Relaxed crystal structures

BaFe2TiO6 (R-3m), relaxed in r2SCAN+U:
{"group": "R-3m", "cell": {"a": 5.582, "c": 14.767}, "sites": [["Ba", "3a", 0, 0, 0], ["Fe", "6c", 0, 0, 0.3071], ["Ti", "3b", 0, 0, 0.5], ["O", "18h", 0.1564, 0.8436, 0.4163]]}

BaFe2TiO6 (C2/c), relaxed in r2SCAN+U:
{"group": "C2/c", "cell": {"a": 10.733, "b": 9.404, "c": 5.616, "beta": 107.79}, "sites": [["Ba", "4e", 0, 0.3231, 0.25], ["Ti", "4e", 0, 0.916, 0.25], ["Fe", "8f", 0.2739, 0.1031, 0.1344], ["O", "8f", 0.0927, 0.0702, 0.1223], ["O", "8f", 0.3631, 0.2816, 0.2243], ["O", "8f", 0.3476, 0.0009, 0.9296]]}

BaFe2TiO6 (R3m), relaxed in r2SCAN+U:
{"group": "R3m", "cell": {"a": 5.827, "c": 100.206}, "sites": [["Ba", "3a", 0, 0, 0.43], ["Ba", "3a", 0, 0, 0.4946], ["Ba", "3a", 0, 0, 0.857], ["Ba", "3a", 0, 0, 0.2134], ["Ba", "3a", 0, 0, 0.5694], ["Ba", "3a", 0, 0, 0.9255], ["Ba", "3a", 0, 0, 0.2809], ["Ba", "3a", 0, 0, 0.6408], ["Fe", "9b", 0.167, 0.833, 0.005], ["Fe", "3a", 0, 0, 0.6909], ["Fe", "3a", 0, 0, 0.0302], ["Fe", "3a", 0, 0, 0.3698], ["Fe", "9b", 0.8313, 0.1687, 0.0555], ["Fe", "3a", 0, 0, 0.7453], ["Fe", "3a", 0, 0, 0.0859], ["Fe", "9b", 0.8387, 0.1613, 0.1289], ["Fe", "3a", 0, 0, 0.1525], ["Fe", "3a", 0, 0, 0.825], ["Ti", "3a", 0, 0, 0.7726], ["Ti", "3a", 0, 0, 0.1806], ["Ti", "3a", 0, 0, 0.5356], ["Ti", "3a", 0, 0, 0.8921], ["Ti", "3a", 0, 0, 0.2484], ["Ti", "3a", 0, 0, 0.6053], ["Ti", "3a", 0, 0, 0.9612], ["Ti", "3a", 0, 0, 0.3139], ["O", "3a", 0, 0, -0.0041], ["O", "9b", 0.4822, 0.5178, -0.0065], ["O", "3a", 0, 0, 0.3507], ["O", "9b", 0.8416, 0.1584, 0.0178], ["O", "3a", 0, 0, 0.7095], ["O", "9b", 0.1564, 0.8436, 0.0423], ["O", "3a", 0, 0, 0.0661], ["O", "9b", 0.5115, 0.4885, 0.0658], ["O", "9b", 0.8217, 0.1783, 0.0911], ["O", "3a", 0, 0, 0.1181], ["O", "9b", 0.5158, 0.4842, 0.1162], ["O", "3a", 0, 0, 0.8064], ["O", "9b", 0.1558, 0.8442, 0.1408], ["O", "9b", 0.8406, 0.1594, 0.1657], ["O", "9b", 0.1624, 0.8376, 0.1895], ["O", "9b", 0.4958, 0.5042, 0.2122], ["O", "9b", 0.8285, 0.1715, 0.2352], ["O", "9b", 0.1616, 0.8384, 0.2582], ["O", "9b", 0.4963, 0.5037, 0.2813], ["O", "9b", 0.8344, 0.1656, 0.3034]]}

BaFe2TiO6 (R3m), relaxed in r2SCAN+U:
{"group": "R3m", "cell": {"a": 5.79, "c": 98.167}, "sites": [["Ba", "3a", 0, 0, 0.7633], ["Ba", "3a", 0, 0, 0.168], ["Ba", "3a", 0, 0, 0.8609], ["Ba", "3a", 0, 0, 0.5505], ["Ba", "3a", 0, 0, 0.2405], ["Ba", "3a", 0, 0, 0.9309], ["Ba", "3a", 0, 0, 0.6203], ["Ba", "3a", 0, 0, 0.3108], ["Fe", "9b", 0.167, 0.833, 0.0104], ["Fe", "3a", 0, 0, 0.6972], ["Fe", "3a", 0, 0, 0.0365], ["Fe", "3a", 0, 0, 0.3756], ["Fe", "9b", 0.8315, 0.1685, 0.0625], ["Fe", "3a", 0, 0, 0.4159], ["Fe", "3a", 0, 0, 0.1006], ["Fe", "9b", 0.8362, 0.1638, 0.1322], ["Fe", "3a", 0, 0, 0.4856], ["Fe", "3a", 0, 0, 0.8285], ["Ti", "3a", 0, 0, 0.4453], ["Ti", "3a", 0, 0, 0.5164], ["Ti", "3a", 0, 0, 0.2059], ["Ti", "3a", 0, 0, 0.8965], ["Ti", "3a", 0, 0, 0.5866], ["Ti", "3a", 0, 0, 0.2769], ["Ti", "3a", 0, 0, 0.9679], ["Ti", "3a", 0, 0, 0.6555], ["O", "3a", 0, 0, 0.0011], ["O", "9b", 0.5034, 0.4966, -0.0002], ["O", "3a", 0, 0, 0.3559], ["O", "9b", 0.8421, 0.1579, 0.0238], ["O", "3a", 0, 0, 0.7164], ["O", "9b", 0.1578, 0.8422, 0.0486], ["O", "3a", 0, 0, 0.072], ["O", "9b", 0.5011, 0.4989, 0.0725], ["O", "9b", 0.1827, 0.8173, 0.0971], ["O", "3a", 0, 0, 0.1204], ["O", "9b", 0.5012, 0.4988, 0.1205], ["O", "3a", 0, 0, 0.8095], ["O", "9b", 0.1615, 0.8385, 0.1437], ["O", "9b", 0.4905, 0.5095, 0.1685], ["O", "9b", 0.1696, 0.8304, 0.1926], ["O", "9b", 0.8373, 0.1627, 0.216], ["O", "9b", 0.5043, 0.4957, 0.2396], ["O", "9b", 0.1711, 0.8289, 0.2631], ["O", "9b", 0.8379, 0.1621, 0.2868], ["O", "9b", 0.498, 0.502, 0.3098]]}

BaFe2TiO6 (P3m1), relaxed in r2SCAN+U:
{"group": "P3m1", "cell": {"a": 5.787, "c": 32.853}, "sites": [["Ba", "1c", "2/3", "1/3", 0.4328], ["Ba", "1b", "1/3", "2/3", 0.511], ["Ba", "1a", 0, 0, 0.5801], ["Ba", "1c", "2/3", "1/3", 0.6494], ["Ba", "1b", "1/3", "2/3", 0.7202], ["Ba", "1a", 0, 0, 0.7909], ["Ba", "1c", "2/3", "1/3", 0.8588], ["Ba", "1b", "1/3", "2/3", 0.93], ["Fe", "3d", 0.1672, 0.8328, 0.0284], ["Fe", "1c", "2/3", "1/3", 0.0879], ["Fe", "1a", 0, 0, 0.1064], ["Fe", "1b", "1/3", "2/3", 0.1244], ["Fe", "3d", 0.8283, 0.1717, 0.184], ["Fe", "1b", "1/3", "2/3", 0.2441], ["Fe", "1a", 0, 0, 0.273], ["Fe", "3d", 0.5051, 0.4949, 0.3257], ["Fe", "1a", 0, 0, 0.387], ["Fe", "1b", "1/3", "2/3", 0.4139], ["Ti", "1a", 0, 0, 0.478], ["Ti", "1c", "2/3", "1/3", 0.5463], ["Ti", "1b", "1/3", "2/3", 0.6177], ["Ti", "1a", 0, 0, 0.688], ["Ti", "1c", "2/3", "1/3", 0.7578], ["Ti", "1b", "1/3", "2/3", 0.8288], ["Ti", "1a", 0, 0, 0.9012], ["Ti", "1c", "2/3", "1/3", 0.9638], ["O", "1a", 0, 0, 0.0007], ["O", "3d", 0.5034, 0.4966, -0.0033], ["O", "1b", "1/3", "2/3", 0.0651], ["O", "3d", 0.8421, 0.1579, 0.0682], ["O", "1c", "2/3", "1/3", 0.1455], ["O", "3d", 0.1566, 0.8434, 0.1425], ["O", "1a", 0, 0, 0.2134], ["O", "3d", 0.4963, 0.5037, 0.2119], ["O", "1c", "2/3", "1/3", 0.2941], ["O", "3d", 0.1794, 0.8206, 0.2874], ["O", "1b", "1/3", "2/3", 0.3575], ["O", "3d", 0.8321, 0.1679, 0.3597], ["O", "3d", 0.1574, 0.8426, 0.4348], ["O", "3d", 0.8361, 0.1639, 0.5066], ["O", "3d", 0.5039, 0.4961, 0.5765], ["O", "3d", 0.1709, 0.8291, 0.647], ["O", "3d", 0.8375, 0.1625, 0.7172], ["O", "3d", 0.5044, 0.4956, 0.7874], ["O", "3d", 0.1712, 0.8288, 0.8582], ["O", "3d", 0.8313, 0.1687, 0.9269]]}

BaFe2TiO6 (Cm), relaxed in r2SCAN+U:
{"group": "Cm", "cell": {"a": 10.065, "b": 5.806, "c": 21.253, "beta": 90.09}, "sites": [["Ba", "2a", 0, 0, 0], ["Ba", "2a", 0.0074, 0, 0.3476], ["Ba", "2a", 0.3105, 0, 0.1214], ["Ba", "2a", 0.6682, 0, 0.2361], ["Ba", "2a", 0.6754, 0, 0.8856], ["Fe", "2a", 0.0026, 0, 0.1978], ["Fe", "2a", 0.0067, 0, 0.6444], ["Fe", "2a", 0.1699, 0, 0.4936], ["Fe", "2a", 0.3378, 0, 0.6163], ["Fe", "2a", 0.5062, 0, 0.7365], ["Fe", "2a", 0.6725, 0, 0.5899], ["Fe", "4b", 0.2577, 0.2518, 0.7371], ["Fe", "4b", 0.4245, 0.2513, 0.497], ["Ti", "2a", 0.0142, 0, 0.8373], ["Ti", "2a", 0.3421, 0, 0.9368], ["Ti", "2a", 0.3429, 0, 0.2921], ["Ti", "2a", 0.6692, 0, 0.0367], ["Ti", "2a", 0.6799, 0, 0.3924], ["O", "2a", 0.0035, 0, 0.5553], ["O", "2a", 0.0478, 0, 0.1155], ["O", "2a", 0.1641, 0, 0.8934], ["O", "2a", 0.171, 0, 0.2387], ["O", "2a", 0.1814, 0, 0.676], ["O", "2a", 0.3375, 0, 0.4578], ["O", "2a", 0.3401, 0, 0.7799], ["O", "2a", 0.4917, 0, 0.0078], ["O", "2a", 0.4973, 0, 0.5612], ["O", "2a", 0.5026, 0, 0.3388], ["O", "2a", 0.6729, 0, 0.6814], ["O", "2a", 0.7124, 0, 0.1167], ["O", "2a", 0.8351, 0, 0.4502], ["O", "2a", 0.8422, 0, 0.7868], ["O", "4b", 0.0873, 0.252, 0.4496], ["O", "4b", 0.0878, 0.2451, 0.7863], ["O", "4b", 0.2479, 0.2482, 0], ["O", "4b", 0.2505, 0.2626, 0.3418], ["O", "4b", 0.2605, 0.2363, 0.5619], ["O", "4b", 0.4113, 0.2381, 0.2323], ["O", "4b", 0.419, 0.237, 0.6758], ["O", "4b", 0.4221, 0.2479, 0.8963]]}

BaFe2TiO6 (Cm), relaxed in r2SCAN+U:
{"group": "Cm", "cell": {"a": 10.144, "b": 5.76, "c": 32.87, "beta": 96.89}, "sites": [["Ba", "2a", 0, 0, 0], ["Ba", "2a", 0.0532, 0, 0.2101], ["Ba", "2a", 0.2157, 0, 0.6424], ["Ba", "2a", 0.3148, 0, 0.9309], ["Ba", "2a", 0.3696, 0, 0.1416], ["Ba", "2a", 0.6281, 0, 0.8499], ["Ba", "2a", 0.6849, 0, 0.0701], ["Ba", "2a", 0.7385, 0, 0.2817], ["Fe", "2a", 0.1358, 0, 0.4408], ["Fe", "2a", 0.2906, 0, 0.8343], ["Fe", "2a", 0.3404, 0, 0.5366], ["Fe", "2a", 0.4233, 0, 0.7442], ["Fe", "2a", 0.4774, 0, 0.4583], ["Fe", "2a", 0.5514, 0, 0.6483], ["Fe", "2a", 0.6118, 0, 0.3782], ["Fe", "2a", 0.8158, 0, 0.4767], ["Fe", "2a", 0.9006, 0, 0.6872], ["Fe", "2a", 0.9444, 0, 0.8032], ["Fe", "4b", 0.0912, 0.2486, 0.5369], ["Fe", "4b", 0.1716, 0.2517, 0.7443], ["Fe", "4b", 0.358, 0.2499, 0.3807], ["Ti", "2a", 0.0209, 0, 0.1061], ["Ti", "2a", 0.0735, 0, 0.3139], ["Ti", "2a", 0.3361, 0, 0.0359], ["Ti", "2a", 0.3851, 0, 0.2494], ["Ti", "2a", 0.6526, 0, 0.964], ["Ti", "2a", 0.7053, 0, 0.1769], ["Ti", "2a", 0.8644, 0, 0.599], ["Ti", "2a", 0.9733, 0, 0.8959], ["O", "2a", 0.0176, 0, 0.5677], ["O", "2a", 0.0813, 0, 0.7105], ["O", "2a", 0.1275, 0, 0.8561], ["O", "2a", 0.1598, 0, 0.4997], ["O", "2a", 0.2014, 0, 0.0673], ["O", "2a", 0.2457, 0, 0.278], ["O", "2a", 0.2692, 0, 0.7781], ["O", "2a", 0.3032, 0, 0.422], ["O", "2a", 0.4359, 0, 0.3546], ["O", "2a", 0.5183, 0, 0.5663], ["O", "2a", 0.5186, 0, 0.9962], ["O", "2a", 0.5719, 0, 0.2081], ["O", "2a", 0.5748, 0, 0.7091], ["O", "2a", 0.6487, 0, 0.4964], ["O", "2a", 0.7286, 0, 0.6378], ["O", "2a", 0.7635, 0, 0.7803], ["O", "2a", 0.7945, 0, 0.4183], ["O", "2a", 0.8317, 0, 0.9263], ["O", "2a", 0.8859, 0, 0.1375], ["O", "2a", 0.935, 0, 0.3492], ["O", "4b", 0, 0.2415, 0.2794], ["O", "4b", 0.0226, 0.2584, 0.7799], ["O", "4b", 0.039, 0.2631, 0.422], ["O", "4b", 0.0736, 0.2515, 0.9276], ["O", "4b", 0.1299, 0.2507, 0.1393], ["O", "4b", 0.1842, 0.2464, 0.3496], ["O", "4b", 0.2609, 0.2474, 0.998], ["O", "4b", 0.2694, 0.2519, 0.5674], ["O", "4b", 0.3141, 0.2475, 0.2106], ["O", "4b", 0.3225, 0.2421, 0.7108], ["O", "4b", 0.3891, 0.2645, 0.8552], ["O", "4b", 0.4128, 0.2367, 0.4966], ["O", "4b", 0.4451, 0.251, 0.0687], ["O", "4b", 0.4542, 0.273, 0.6381]]}

BaFe2TiO6 (C2/m), relaxed in r2SCAN+U:
{"group": "C2/m", "cell": {"a": 15.063, "b": 3.894, "c": 8.942, "beta": 86.29}, "sites": [["Ba", "4i", 0.4828, 0, 0.2325], ["Fe", "4i", 0.182, 0, 0.0821], ["Ti", "4i", 0.1787, 0, 0.4264], ["Fe", "4i", 0.1963, 0, 0.7616], ["O", "4i", 0.2811, 0, 0.2526], ["O", "4i", 0.1028, 0, 0.2731], ["O", "4i", 0.2897, 0, 0.5726], ["O", "4i", 0.1068, 0, 0.5991], ["O", "4i", 0.29, 0, 0.9146], ["O", "4i", 0.1026, 0, 0.9232]]}

BaFe2TiO6 (C2/m), relaxed in r2SCAN+U:
{"group": "C2/m", "cell": {"a": 17.047, "b": 3.882, "c": 8.897, "beta": 61.41}, "sites": [["Ba", "4i", 0.5066, 0, 0.7828], ["Fe", "4i", 0.1882, 0, 0.9676], ["Ti", "4i", 0.1761, 0, 0.3178], ["Fe", "4i", 0.1907, 0, 0.6435], ["O", "4i", 0.1024, 0, 0.2194], ["O", "4i", 0.1033, 0, 0.5517], ["O", "4i", 0.102, 0, 0.8839], ["O", "4i", 0.2833, 0, 0.3804], ["O", "4i", 0.2945, 0, 0.709], ["O", "4i", 0.2822, 0, 0.0598]]}

BaFe2TiO6 (C2), relaxed in r2SCAN+U:
{"group": "C2", "cell": {"a": 20.731, "b": 4.01, "c": 5.787, "beta": 98.01}, "sites": [["Ba", "4c", 0.0742, 0, 0.2876], ["Fe", "4c", 0.2068, 0.4839, 0.8533], ["Fe", "4c", 0.2056, 0.4897, 0.353], ["Ti", "4c", 0.0641, 0.5243, 0.7824], ["O", "2a", 0, 0.4809, 0], ["O", "2b", 0, 0.4808, 0.5], ["O", "4c", 0.0614, 0.9712, 0.7805], ["O", "4c", 0.1374, 0.4875, 0.0596], ["O", "4c", 0.138, 0.4874, 0.578], ["O", "4c", 0.222, 0.9881, 0.3649], ["O", "4c", 0.2266, 0.9862, 0.8592]]}
